NaLi3H4Se4 (P2)

This crystal was built from LiHSe (Ama2; itself a constructed crystal) by replacing 25% of the Li by Na in an ordered pattern.

PBEsol: plane-wave DFT (our DFT code), gave the structure
HSE06: hybrid DFT (our DFT code), relaxed for itself
PET-OMAD-S: machine-learned potential, relaxed for itself

Computing times, on virtual CPUs of a shared AMD EPYC server
Method | k-points | One run
PBEsol (our DFT code) | 5×4×4 | 42 s on 1 CPU
r2SCAN (our DFT code) | 5×4×4 | 37 s on 1 CPU
B3PW91 (VASP) | 3×3×2 | not given
HSE06 (our DFT code) | 4×3×3 | 97 s on 1 CPU
HSE06 (VASP) | 4×3×3 | not given
PET-OMAD-S | n/a | under 1 s on 1 CPU
One run is the wall time to compute the 12-atom cell from scratch, at fixed geometry with those k-points, plus any analysis of its bands, orbitals and charges, which differs between methods. Semilocal runs correct the energies, forces and stresses of HSE06 (our DFT code) and HSE06 (VASP) for a coarse k-mesh, and a single run's time leaves them out.

The HSE06 k-mesh is coarse, which can put its gap about 0.05 eV off.

Property | PBEsol | HSE06 | PET-OMAD-S
Band gap (eV) | 2.62 | 3.83 | n/a
Formation energy (eV/atom) | −0.616 | −0.705 | −0.616
Volume per atom (Å³) | 19.04 | 19.99 | 19.01
Mean static permittivity | 5.8 | n/a | n/a
Bulk modulus (GPa) | 16 | 16 | 16
Harmonic-mean electron mass (m_e) | 0.363 | 0.390 | n/a

In PBEsol the gap is direct in this ordered cell; the valence edge is mainly Se p; the conduction edge is mainly Se s, Li s and H s. MS1 in the program VASP has no result, as its relaxation didn't settle in 14 steps.

At 0 K, PBEsol finds no imaginary vibration at the zone centre.

The crystal is monoclinic (P2). Its primitive cell in extended XYZ format, in Å:
12
Lattice="0 0 5.8379 0.3309 -5.8972 0 6.6557 -0.3648 0" pbc="T T T"
H 1.665 -5.608 2.585
H 1.549 -2.706 5.47
H 5.322 -0.654 2.585
H 5.438 -3.556 5.47
Na 0 0 5.567
Li 0.165 -2.949 2.812
Li 3.328 -0.182 0.21
Li 3.493 -3.131 3.09
Se 2.002 -4.54 1.606
Se 1.911 -1.703 4.432
Se 4.984 -1.722 1.606
Se 5.075 -4.559 4.432